Relaxed surfaces of ZnCd3O4 (R-3m)

Miller indices refer to the conventional cell with roughly a = 3.2 Å, c = 31.6 Å. A slab's termination, or an adsorbate's site, needn't be the most stable one. Unless it was free, the lattice is the bulk crystal's, which may come from another functional.

A (01-18) slab (15 Cd, 20 O and 5 Zn atoms), relaxed in r2SCAN+rVV10:
40
Lattice="3.2291 0 0 0 13.0042 0 0 0 23.7711" pbc="T T F"
O 0 0.034 7.171
Cd 1.615 1.724 7.198
O 0 3.404 7.234
Cd 1.615 11.339 7.221
Cd 1.615 5.065 7.338
O 0 9.616 7.313
O 0 6.712 7.51
Zn 1.615 8.149 7.549
Cd 0 0.098 9.518
O 1.615 1.771 9.538
O 1.615 11.44 9.549
Cd 0 3.439 9.592
O 1.615 8.048 9.599
Cd 0 9.767 9.604
O 1.615 5.107 9.717
Zn 0 6.56 9.665
O 0 6.451 11.811
O 0 0.155 11.862
Cd 1.615 1.835 11.866
Zn 1.615 4.986 11.886
Cd 1.615 8.137 11.906
O 0 9.817 11.909
Cd 1.615 11.488 11.886
O 0 3.521 11.96
Zn 0 3.412 14.106
O 1.615 4.865 14.054
Cd 0 0.205 14.167
O 1.615 1.924 14.172
Cd 0 6.533 14.179
O 1.615 8.201 14.234
O 1.615 11.536 14.222
Cd 0 9.874 14.254
Zn 1.615 1.824 16.222
O 0 3.26 16.261
Cd 1.615 4.907 16.434
O 0 0.356 16.458
O 0 6.568 16.537
Cd 1.615 8.248 16.573
O 0 9.939 16.6
Cd 1.615 11.637 16.55

A (0 1 -1 11) slab (36 Cd, 48 O and 12 Zn atoms), relaxed in r2SCAN+rVV10 with the first 36 atoms held:
96
Lattice="6.4582 0 0 1.6145 14.7864 0 0 0 26.4691" pbc="T T F"
O 3.229 10.657 11.22
O 6.458 10.657 11.22
Zn 1.615 12.12 11.334
Zn 4.844 12.12 11.334
O 3.229 13.583 11.449
O 6.458 13.583 11.449
Cd 3.229 0.461 11.757
Cd 6.458 0.461 11.757
O 1.615 2.108 12.049
O 4.844 2.108 12.049
Cd 3.229 3.757 12.342
Cd 6.458 3.757 12.342
O 1.615 5.406 12.635
O 4.844 5.406 12.635
Cd 3.229 7.053 12.927
Cd 6.458 7.053 12.927
O 1.615 8.717 13.235
O 4.844 8.717 13.235
Zn 3.229 10.181 13.349
Zn 6.458 10.181 13.349
O 1.615 11.644 13.464
O 4.844 11.644 13.464
Cd 3.229 13.308 13.772
Cd 6.458 13.308 13.772
O 3.229 0.169 14.063
O 6.458 0.169 14.063
Cd 1.615 1.818 14.356
Cd 4.844 1.818 14.356
O 3.229 3.466 14.65
O 6.458 3.466 14.65
Cd 1.615 5.114 14.941
Cd 4.844 5.114 14.941
O 3.229 6.778 15.249
O 6.458 6.778 15.249
Zn 1.615 8.241 15.364
Zn 4.844 8.241 15.364
O 4.861 0.159 7.288
O 1.629 2.216 7.389
Zn 3.36 1.306 7.477
Zn 6.374 1.281 7.481
O 4.847 2.998 7.546
Cd 3.261 4.511 7.729
Cd 6.429 4.509 7.726
O 1.613 5.95 7.91
O 4.845 6.227 7.992
Cd 3.237 7.764 8.266
Cd 6.456 7.766 8.264
O 1.619 9.287 8.513
O 4.853 9.423 8.557
Cd 3.223 10.978 8.835
Cd 6.447 10.994 8.855
Zn 6.451 13.998 9.109
O 1.608 12.511 9.209
O 4.802 12.601 9.214
O 0.129 0.642 9.47
O 3.208 0.729 9.493
Zn 3.238 13.949 9.469
Cd 1.625 2.415 9.74
Cd 4.853 2.422 9.793
O 3.22 4.095 10.018
O 6.473 4.075 10.012
Cd 1.616 5.74 10.313
Cd 4.846 5.75 10.319
O 3.223 7.378 10.584
O 6.468 7.373 10.584
Cd 1.615 9.029 10.888
Cd 4.844 9.028 10.89
O 3.215 9.702 15.485
O 6.441 9.705 15.489
Cd 1.606 11.34 15.797
Cd 4.836 11.339 15.793
O 3.239 12.988 16.107
O 6.448 13.005 16.11
Cd 4.84 14.648 16.389
Cd 1.614 14.651 16.379
O 1.632 1.51 16.715
O 4.79 1.558 16.737
Cd 3.273 3.209 16.946
O 1.799 4.855 17.214
O 4.969 4.982 17.226
Cd 6.504 3.239 17.258
Zn 3.246 6.34 17.254
Zn 6.463 6.368 17.25
O 1.54 7.707 17.475
O 4.771 7.828 17.485
Cd 3.185 9.327 17.839
Cd 6.425 9.332 17.841
O 1.605 10.857 18.123
O 4.842 11.024 18.177
Cd 3.223 12.503 18.404
Cd 6.456 12.511 18.408
O 1.615 13.971 18.663
O 4.853 14.354 18.808
Cd 1.561 0.891 18.999
Cd 4.915 0.899 19.005
O 6.472 2.258 19.294

A (01-15) slab (24 Cd, 32 O and 8 Zn atoms), relaxed in r2SCAN+rVV10:
64
Lattice="6.4582 0 0 1.6145 11.6285 0 0 0 24.6281" pbc="T T F"
Cd 4.844 8.525 7.832
Zn 1.622 11.039 7.813
Cd 1.614 8.303 7.944
O 3.165 9.946 7.866
O 6.528 9.969 7.869
O 3.257 6.808 8.098
O 6.4 6.868 8.099
Cd 1.605 5.248 8.384
Cd 4.85 5.262 8.392
O 3.233 3.646 8.672
O 6.462 3.71 8.674
Cd 1.684 2.082 9.021
Cd 4.78 2.079 9.016
O 6.462 0.687 9.181
O 3.225 0.375 9.5
Zn 3.419 10.442 9.845
Zn 6.261 10.449 9.837
O 1.619 9.002 10.262
O 4.843 9.005 10.271
Cd 3.232 7.379 10.444
Cd 6.455 7.381 10.448
O 1.618 5.758 10.693
O 4.839 5.777 10.735
Cd 3.24 4.14 11.022
Cd 6.449 4.136 10.997
O 1.605 2.528 11.323
O 4.855 2.517 11.321
Cd 6.459 0.876 11.573
Cd 3.229 0.893 11.677
O 3.195 10.843 11.847
O 6.49 10.84 11.843
Zn 1.614 9.436 12.247
Zn 4.845 9.338 12.381
O 3.263 7.93 12.781
O 6.427 7.933 12.785
Cd 1.614 6.252 12.951
Cd 4.843 6.269 13.055
O 3.239 4.617 13.305
O 6.446 4.628 13.307
Cd 1.604 3.005 13.606
Cd 4.853 3.009 13.631
O 3.226 1.387 13.935
O 6.463 1.368 13.893
Cd 3.226 11.395 14.184
Cd 6.462 11.393 14.18
O 1.615 9.769 14.357
O 4.839 9.772 14.366
Zn 3.039 8.332 14.783
Zn 6.655 8.325 14.791
O 1.619 6.77 15.128
O 4.839 6.458 15.447
Cd 3.16 5.063 15.607
Cd 6.522 5.066 15.612
O 4.84 3.435 15.954
O 1.611 3.499 15.957
Cd 3.239 1.897 16.244
Cd 6.452 1.883 16.236
O 1.587 0.337 16.53
O 4.902 0.277 16.529
Cd 4.844 10.471 16.684
Zn 4.836 7.735 16.815
O 3.294 8.827 16.762
O 6.388 8.805 16.759
Cd 1.614 10.249 16.796

A (0 1 -1 11) slab (36 Cd, 48 O and 12 Zn atoms), relaxed in r2SCAN+rVV10:
96
Lattice="6.4582 0 0 1.6145 14.7864 0 0 0 26.4691" pbc="T T F"
O 1.5 1.731 7.41
O 4.948 1.738 7.409
Zn 6.451 0.552 7.521
Cd 3.225 3.18 7.55
Cd 6.457 3.415 7.59
O 1.648 4.943 7.826
O 4.816 4.954 7.824
Cd 3.23 6.545 8.105
Cd 6.457 6.562 8.11
O 1.612 8.165 8.404
O 4.844 8.182 8.409
Cd 3.228 9.756 8.753
Cd 6.464 9.761 8.755
O 1.601 14.125 9.062
O 1.623 11.317 9.18
O 4.849 11.33 9.194
Zn 3.257 12.726 9.407
Zn 6.428 12.731 9.405
O 4.836 14.147 9.495
Cd 1.701 1.176 9.608
Cd 4.752 1.177 9.611
O 6.456 2.834 9.925
O 3.229 2.88 9.901
Cd 1.611 4.513 10.135
Cd 4.846 4.513 10.13
O 3.23 6.169 10.439
O 6.458 6.165 10.429
Cd 1.617 7.8 10.739
Cd 4.843 7.793 10.744
O 3.235 9.425 11.126
O 6.455 9.424 11.126
Zn 4.845 10.841 11.286
Zn 1.617 10.866 11.282
O 3.182 12.369 11.433
O 6.508 12.371 11.429
Cd 1.614 14.047 11.691
Cd 4.842 14.012 11.746
O 1.6 0.888 11.911
O 4.854 0.895 11.92
Cd 3.224 2.553 12.203
Cd 6.462 2.554 12.185
O 1.619 4.194 12.47
O 4.838 4.201 12.461
Cd 3.221 5.858 12.733
Cd 6.465 5.854 12.731
O 1.612 7.511 13.081
O 4.845 7.493 13.104
Zn 3.222 8.97 13.235
Zn 6.465 8.968 13.234
O 1.617 10.426 13.388
O 4.842 10.444 13.365
Cd 3.222 12.083 13.738
Cd 6.466 12.079 13.736
O 1.61 13.743 13.999
O 4.849 13.736 14.009
Cd 1.611 0.597 14.284
Cd 4.849 0.598 14.266
O 3.218 2.256 14.549
O 6.473 2.263 14.558
Cd 4.845 3.925 14.723
Cd 1.615 3.891 14.778
O 3.18 5.567 15.04
O 6.505 5.569 15.036
Zn 1.612 7.071 15.187
Zn 4.843 7.096 15.183
O 3.232 8.513 15.343
O 6.452 8.512 15.343
Cd 1.613 10.137 15.73
Cd 4.845 10.144 15.725
O 3.23 11.772 16.04
O 6.458 11.769 16.03
Cd 1.618 13.425 16.334
Cd 4.842 13.424 16.339
O 1.617 0.317 16.544
O 4.844 0.271 16.568
Cd 3.32 1.974 16.858
Cd 6.372 1.975 16.861
O 4.851 3.79 16.974
Zn 3.259 5.206 17.064
Zn 6.43 5.211 17.062
O 1.606 6.62 17.289
O 4.839 6.608 17.276
O 1.628 3.813 17.407
Cd 3.223 8.177 17.714
Cd 6.46 8.182 17.716
O 1.617 9.773 18.065
O 4.843 9.756 18.061
Cd 3.23 11.375 18.359
Cd 6.458 11.392 18.364
O 1.581 12.994 18.643
O 4.871 12.984 18.646
Zn 1.622 2.599 18.948
Cd 3.231 14.523 18.879
Cd 6.462 14.758 18.92
O 3.125 1.413 19.06
O 6.572 1.42 19.059

A (01-18) slab (24 Cd, 32 O and 8 Zn atoms), relaxed in r2SCAN+rVV10 with the first 22 atoms held:
64
Lattice="3.2291 0 0 0 13.0042 0 0 0 30.644" pbc="T T F"
O 0 0.158 11.92
Cd 1.615 1.831 11.953
O 0 3.523 11.999
O 1.615 4.846 14.063
Cd 0 6.537 14.109
O 1.615 8.21 14.142
Cd 0 0.227 14.244
Zn 0 3.382 14.177
Cd 0 9.885 14.177
O 1.615 11.559 14.211
O 1.615 1.919 14.29
O 0 3.242 16.354
Cd 1.615 4.934 16.4
O 0 6.607 16.433
Zn 1.615 1.779 16.468
Cd 1.615 8.281 16.468
O 0 9.955 16.502
Cd 1.615 11.628 16.535
O 0 0.316 16.581
O 1.615 1.638 18.645
Cd 0 3.33 18.691
O 1.615 5.003 18.724
O 0 0.038 7.187
Cd 1.615 1.721 7.224
Cd 1.615 11.351 7.22
O 0 3.394 7.252
Cd 1.615 5.051 7.34
O 0 9.619 7.298
O 0 6.705 7.494
Zn 1.615 8.143 7.528
Cd 0 0.108 9.549
O 1.615 11.451 9.549
O 1.615 1.768 9.581
Cd 0 3.426 9.622
Zn 0 6.547 9.643
O 1.615 8.043 9.572
Cd 0 9.775 9.578
O 1.615 5.096 9.713
O 0 6.437 11.785
Cd 1.615 8.14 11.85
Zn 1.615 4.968 11.889
O 0 9.829 11.868
Cd 1.615 11.506 11.883
Zn 0 0.193 18.755
Cd 0 6.659 18.761
O 1.615 8.337 18.776
Cd 0 10.026 18.794
O 1.615 11.728 18.859
O 0 0.065 20.931
Cd 1.615 1.736 21.022
Zn 1.615 11.619 21.001
O 0 3.393 21.063
Cd 1.615 5.053 21.095
O 0 6.714 21.095
Cd 1.615 8.39 21.066
O 0 10.122 21.072
Zn 0 10.022 23.116
O 1.615 11.46 23.15
Cd 0 0.11 23.304
O 1.615 8.547 23.346
O 1.615 1.767 23.392
Cd 0 3.44 23.42
Cd 0 6.814 23.424
O 1.615 5.123 23.457
